Relaxed crystal structures

Sc5Pb3 (P63/mcm), relaxed in r2SCAN:
{"group": "P6_3/mcm", "cell": {"a": 8.509, "c": 6.188}, "sites": [["Sc", "4d", "1/3", "2/3", 0], ["Sc", "6g", 0.2361, 0, 0.25], ["Pb", "6g", 0.6072, 0, 0.25]]}

Sc5Pb3 (P63/mcm), no spin, relaxed in r2SCAN:
{"group": "P6_3/mcm", "cell": {"a": 8.509, "c": 6.188}, "sites": [["Sc", "4d", "1/3", "2/3", 0], ["Sc", "6g", 0.2361, 0, 0.25], ["Pb", "6g", 0.6072, 0, 0.25]]}

Sc5Pb3 (P63/mcm), relaxed in PBEsol:
{"group": "P6_3/mcm", "cell": {"a": 8.447, "c": 6.102}, "sites": [["Sc", "4d", "1/3", "2/3", 0], ["Sc", "6g", 0.2351, 0, 0.25], ["Pb", "6g", 0.6061, 0, 0.25]]}

La5Si3 (P63/mcm), relaxed in r2SCAN:
{"group": "P6_3/mcm", "cell": {"a": 9.05, "c": 6.808}, "sites": [["La", "4d", "1/3", "2/3", 0], ["La", "6g", 0.2611, 0, 0.25], ["Si", "6g", 0.6147, 0, 0.25]]}

Ce5Si3 (P63/mcm), relaxed in r2SCAN:
{"group": "P6_3/mcm", "cell": {"a": 8.97, "c": 6.279}, "sites": [["Ce", "4d", "1/3", "2/3", 0], ["Ce", "6g", 0.2766, 0, 0.25], ["Si", "6g", 0.6274, 0, 0.25]]}

Y5Pb3 (P63/mcm), relaxed in r2SCAN:
{"group": "P6_3/mcm", "cell": {"a": 9.032, "c": 6.662}, "sites": [["Y", "4d", "1/3", "2/3", 0], ["Y", "6g", 0.239, 0, 0.25], ["Pb", "6g", 0.6066, 0, 0.25]]}

La5Pb3 (P63/mcm), relaxed in r2SCAN:
{"group": "P6_3/mcm", "cell": {"a": 9.717, "c": 6.962}, "sites": [["La", "4d", "1/3", "2/3", 0], ["La", "6g", 0.2611, 0, 0.25], ["Pb", "6g", 0.6175, 0, 0.25]]}

La5Si3 (C2/m), relaxed in r2SCAN:
{"group": "C2/m", "cell": {"a": 8.819, "b": 14.976, "c": 7.163, "beta": 90.7}, "sites": [["La", "4g", 0, 0.1382, 0], ["La", "4h", 0, 0.1953, 0.5], ["La", "4i", 0.2802, 0, 0.7015], ["La", "8j", 0.1398, 0.3778, 0.7845], ["Si", "4i", 0.0694, 0, 0.3434], ["Si", "8j", 0.1925, 0.3003, 0.212]]}
